Relaxed structures: Pa-3 PtP2(100) on I4/mcm SrS2(112)

3 cells of PtP2(100) on 2 of SrS2(112), with [010] along [11-1]; the film is strained by +0.9% and +0.7% in the plane and −0.1% along its normal. The learned potential PET-MAD placed the film on the substrate, for up to three pairs of terminations. DFT then relaxed up to 6 Å on each side of the interface, with the rest of the substrate held and the rest of the film rigid, and the same atoms of each slab alone.

The interface (96 P, 48 Pt, 56 S and 28 Sr atoms), relaxed in r2SCAN+rVV10:
228
Lattice="5.7617 0 0 0 17.2615 0 0 0 56" pbc="T T F"
S 4.644 6.473 7.29
S 4.644 15.104 7.29
S 3.701 1.102 8.013
S 3.706 3.219 8.013
S 3.701 9.733 8.013
S 3.706 11.85 8.013
Sr 0.785 4.351 8.107
Sr 0.781 8.599 8.108
Sr 0.785 12.982 8.107
Sr 0.781 17.229 8.108
S 3.04 6.478 8.654
S 3.04 15.109 8.654
S 1.259 2.158 10.186
S 1.259 10.789 10.186
Sr 3.385 0.006 10.87
Sr 3.382 4.313 10.869
S 0.512 5.419 10.893
S 0.517 7.526 10.893
Sr 3.385 8.637 10.87
Sr 3.382 12.944 10.869
S 0.512 14.05 10.893
S 0.517 16.156 10.893
S 5.45 2.159 11.599
S 5.45 10.79 11.599
S 3.808 6.473 13.047
S 3.808 15.104 13.047
Sr 0.14 0 13.743
S 3.021 1.106 13.743
S 3.021 3.209 13.743
Sr 0.14 4.315 13.743
Sr 0.14 8.631 13.743
S 3.021 9.737 13.743
S 3.021 11.84 13.743
Sr 0.14 12.946 13.743
S 2.234 6.473 14.44
S 2.234 15.104 14.44
S 0.576 2.158 15.906
S 0.576 10.788 15.906
Sr 2.67 0 16.603
Sr 2.67 4.315 16.603
S 5.551 5.422 16.603
S 5.551 7.524 16.603
Sr 2.67 8.631 16.603
Sr 2.67 12.946 16.603
S 5.551 14.053 16.603
S 5.551 16.155 16.603
S 4.763 2.158 17.299
S 4.763 10.788 17.299
S 3.106 6.473 18.765
S 3.106 15.104 18.765
Sr 5.199 0 19.462
S 2.319 1.106 19.462
S 2.319 3.209 19.462
Sr 5.199 4.315 19.462
Sr 5.199 8.631 19.462
S 2.319 9.737 19.462
S 2.319 11.84 19.462
Sr 5.199 12.946 19.462
S 1.531 6.473 20.159
S 1.531 15.104 20.159
S 5.586 10.745 21.6
S 5.599 2.092 21.681
S 4.865 7.48 22.237
Sr 1.993 4.226 22.287
S 4.873 5.371 22.293
Sr 1.951 8.621 22.316
Sr 1.927 12.917 22.274
S 4.8 14.036 22.34
S 4.825 16.148 22.349
Sr 1.948 17.212 22.342
S 3.994 10.776 22.987
S 4.04 2.124 23.123
S 2.5 6.324 24.388
S 2.266 15.046 24.461
S 1.444 11.77 24.937
Sr 4.5 8.535 25.054
S 1.606 3.022 25.153
Sr 4.661 4.314 25.183
S 1.41 9.713 25.177
Sr 4.389 12.879 25.221
Sr 4.395 17.077 25.343
S 1.462 0.995 25.577
S 0.97 6.534 25.854
S 0.701 15.05 25.883
P 3.652 14.953 27.645
P 2.056 0.617 27.732
P 3.559 3.471 27.73
P 3.616 9.268 27.691
P 2.043 6.312 27.81
P 2.159 12.043 27.812
Pt 1.402 15.651 28.242
Pt 4.202 1.28 28.31
Pt 4.207 7.031 28.309
Pt 1.373 4.144 28.415
Pt 1.408 9.908 28.381
Pt 4.251 12.779 28.426
P 0.655 1.922 28.816
P 0.672 7.683 28.839
P 0.754 13.409 28.838
P 4.869 16.292 28.837
P 4.851 4.794 28.881
P 4.895 10.533 28.895
P 3.565 1.94 30.537
P 3.561 7.699 30.518
P 1.985 10.568 30.539
P 1.97 16.291 30.475
P 1.973 4.816 30.575
P 3.577 13.457 30.561
Pt 1.324 1.278 31.111
Pt 1.313 7.053 31.131
Pt 1.325 12.811 31.14
Pt 4.216 15.684 31.132
Pt 4.207 4.18 31.166
Pt 4.219 9.93 31.154
P 0.683 15.041 31.741
P 4.833 0.657 31.753
P 0.673 3.515 31.762
P 4.827 6.421 31.755
P 0.685 9.284 31.754
P 4.85 12.169 31.767
P 1.953 0.665 33.363
P 3.562 3.54 33.365
P 1.953 6.419 33.363
P 3.562 9.294 33.365
P 1.953 12.173 33.363
P 3.562 15.048 33.365
Pt 4.199 1.295 33.988
Pt 1.316 4.172 33.989
Pt 4.199 7.049 33.988
Pt 1.316 9.926 33.989
Pt 4.199 12.802 33.988
Pt 1.316 15.679 33.989
P 0.683 1.924 34.61
P 4.831 4.801 34.612
P 0.683 7.678 34.61
P 4.831 10.555 34.612
P 0.683 13.432 34.61
P 4.831 16.309 34.612
P 3.563 1.925 36.214
P 1.95 4.8 36.216
P 3.563 7.679 36.214
P 1.95 10.553 36.216
P 3.563 13.433 36.214
P 1.95 16.307 36.216
Pt 1.317 1.294 36.839
Pt 4.196 4.171 36.84
Pt 1.317 7.048 36.839
Pt 4.196 9.925 36.84
Pt 1.317 12.802 36.839
Pt 4.196 15.679 36.84
P 4.832 0.665 37.465
P 0.681 3.541 37.467
P 4.832 6.419 37.465
P 0.681 9.295 37.467
P 4.832 12.172 37.465
P 0.681 15.049 37.467
P 1.953 0.665 39.067
P 3.562 3.54 39.07
P 1.953 6.419 39.067
P 3.562 9.294 39.07
P 1.953 12.173 39.067
P 3.562 15.048 39.07
Pt 4.199 1.295 39.692
Pt 1.316 4.172 39.693
Pt 4.199 7.049 39.692
Pt 1.316 9.926 39.693
Pt 4.199 12.802 39.692
Pt 1.316 15.679 39.693
P 0.683 1.924 40.315
P 4.831 4.801 40.316
P 0.683 7.678 40.315
P 4.831 10.555 40.316
P 0.683 13.432 40.315
P 4.831 16.309 40.316
P 3.563 1.925 41.918
P 1.95 4.8 41.92
P 3.563 7.679 41.918
P 1.95 10.553 41.92
P 3.563 13.433 41.918
P 1.95 16.307 41.92
Pt 1.317 1.294 42.544
Pt 4.196 4.171 42.545
Pt 1.317 7.048 42.544
Pt 4.196 9.925 42.545
Pt 1.317 12.802 42.544
Pt 4.196 15.679 42.545
P 4.832 0.665 43.17
P 0.681 3.541 43.171
P 4.832 6.419 43.17
P 0.681 9.295 43.171
P 4.832 12.172 43.17
P 0.681 15.049 43.171
P 1.964 0.657 44.773
P 3.55 3.532 44.775
P 1.964 6.41 44.773
P 3.55 9.286 44.775
P 1.964 12.164 44.773
P 3.55 15.04 44.775
Pt 4.194 1.303 45.376
Pt 1.32 4.18 45.376
Pt 4.194 7.057 45.376
Pt 1.32 9.934 45.376
Pt 4.194 12.811 45.376
Pt 1.32 15.688 45.376
P 0.674 1.943 45.974
P 4.838 4.821 45.975
P 0.674 7.697 45.974
P 4.838 10.575 45.975
P 0.674 13.451 45.974
P 4.838 16.328 45.975
P 3.553 1.923 47.716
P 1.959 4.802 47.721
P 3.553 7.677 47.716
P 1.959 10.556 47.721
P 3.553 13.431 47.716
P 1.959 16.309 47.721
Pt 1.27 1.3 48.119
Pt 4.242 4.173 48.121
Pt 1.27 7.054 48.119
Pt 4.242 9.926 48.121
Pt 1.27 12.808 48.119
Pt 4.242 15.68 48.121
P 4.908 0.558 48.776
P 0.604 3.437 48.782
P 4.908 6.312 48.776
P 0.604 9.191 48.782
P 4.908 12.066 48.776
P 0.604 14.945 48.782

The strained slab of Pa-3 PtP2(100) alone (96 P and 48 Pt atoms), relaxed in r2SCAN+rVV10:
144
Lattice="5.7617 0 0 0 17.2615 0 0 0 34.56" pbc="T T F"
P 1.974 0.353 6.742
P 3.467 3.23 6.742
P 1.974 6.106 6.742
P 3.467 8.983 6.742
P 1.974 11.86 6.742
P 3.467 14.737 6.742
Pt 4.117 1.104 7.447
Pt 1.324 3.981 7.447
Pt 4.117 6.858 7.447
Pt 1.324 9.735 7.447
Pt 4.117 12.612 7.447
Pt 1.324 15.489 7.447
P 0.65 1.719 7.852
P 4.791 4.596 7.853
P 0.65 7.473 7.852
P 4.79 10.35 7.853
P 0.65 13.226 7.852
P 4.791 16.103 7.853
P 3.525 1.833 9.535
P 1.917 4.71 9.535
P 3.525 7.587 9.535
P 1.917 10.464 9.535
P 3.525 13.341 9.535
P 1.917 16.218 9.535
Pt 1.272 1.189 10.145
Pt 4.169 4.065 10.146
Pt 1.272 6.942 10.145
Pt 4.169 9.819 10.146
Pt 1.272 12.696 10.145
Pt 4.169 15.573 10.146
P 4.804 0.551 10.764
P 0.637 3.428 10.765
P 4.804 6.305 10.764
P 0.637 9.182 10.765
P 4.804 12.059 10.764
P 0.637 14.936 10.765
P 1.916 0.569 12.376
P 3.526 3.444 12.379
P 1.916 6.323 12.376
P 3.526 9.198 12.379
P 1.916 12.077 12.376
P 3.526 14.952 12.379
Pt 4.162 1.199 13.001
Pt 1.28 4.076 13.002
Pt 4.162 6.952 13.001
Pt 1.28 9.829 13.002
Pt 4.162 12.706 13.001
Pt 1.28 15.583 13.002
P 0.646 1.828 13.624
P 4.794 4.705 13.625
P 0.646 7.582 13.624
P 4.794 10.459 13.625
P 0.646 13.335 13.624
P 4.794 16.213 13.625
P 3.526 1.829 15.227
P 1.913 4.704 15.229
P 3.526 7.583 15.227
P 1.913 10.457 15.229
P 3.526 13.337 15.227
P 1.913 16.211 15.229
Pt 1.28 1.198 15.853
Pt 4.16 4.075 15.854
Pt 1.28 6.952 15.853
Pt 4.16 9.829 15.854
Pt 1.28 12.706 15.853
Pt 4.16 15.582 15.854
P 4.796 0.569 16.479
P 0.644 3.445 16.48
P 4.796 6.322 16.479
P 0.644 9.199 16.48
P 4.796 12.076 16.479
P 0.644 14.953 16.48
P 1.916 0.569 18.081
P 3.526 3.444 18.083
P 1.916 6.323 18.081
P 3.526 9.198 18.083
P 1.916 12.077 18.081
P 3.526 14.952 18.083
Pt 4.162 1.199 18.706
Pt 1.28 4.076 18.706
Pt 4.162 6.952 18.706
Pt 1.28 9.829 18.706
Pt 4.162 12.706 18.706
Pt 1.28 15.583 18.706
P 0.646 1.828 19.328
P 4.794 4.705 19.329
P 0.646 7.582 19.328
P 4.794 10.459 19.329
P 0.646 13.335 19.328
P 4.794 16.213 19.329
P 3.526 1.829 20.931
P 1.913 4.704 20.934
P 3.526 7.583 20.931
P 1.913 10.457 20.934
P 3.526 13.337 20.931
P 1.913 16.211 20.934
Pt 1.28 1.198 21.557
Pt 4.16 4.075 21.558
Pt 1.28 6.952 21.557
Pt 4.16 9.829 21.558
Pt 1.28 12.706 21.557
Pt 4.16 15.582 21.558
P 4.796 0.569 22.183
P 0.644 3.445 22.184
P 4.796 6.322 22.183
P 0.644 9.199 22.184
P 4.796 12.076 22.183
P 0.644 14.953 22.184
P 1.927 0.56 23.786
P 3.513 3.436 23.788
P 1.927 6.314 23.786
P 3.513 9.19 23.788
P 1.927 12.068 23.786
P 3.513 14.944 23.788
Pt 4.157 1.207 24.389
Pt 1.283 4.084 24.389
Pt 4.157 6.961 24.389
Pt 1.283 9.838 24.389
Pt 4.157 12.714 24.389
Pt 1.283 15.591 24.389
P 0.638 1.847 24.988
P 4.801 4.725 24.989
P 0.638 7.601 24.988
P 4.801 10.478 24.989
P 0.638 13.355 24.988
P 4.801 16.232 24.989
P 3.517 1.827 26.73
P 1.922 4.705 26.734
P 3.517 7.581 26.73
P 1.922 10.459 26.734
P 3.517 13.334 26.73
P 1.922 16.213 26.734
Pt 1.233 1.204 27.133
Pt 4.205 4.076 27.134
Pt 1.233 6.958 27.133
Pt 4.205 9.83 27.134
Pt 1.233 12.712 27.133
Pt 4.205 15.584 27.134
P 4.871 0.462 27.79
P 0.568 3.341 27.796
P 4.871 6.216 27.79
P 0.568 9.095 27.796
P 4.871 11.97 27.79
P 0.568 14.849 27.796
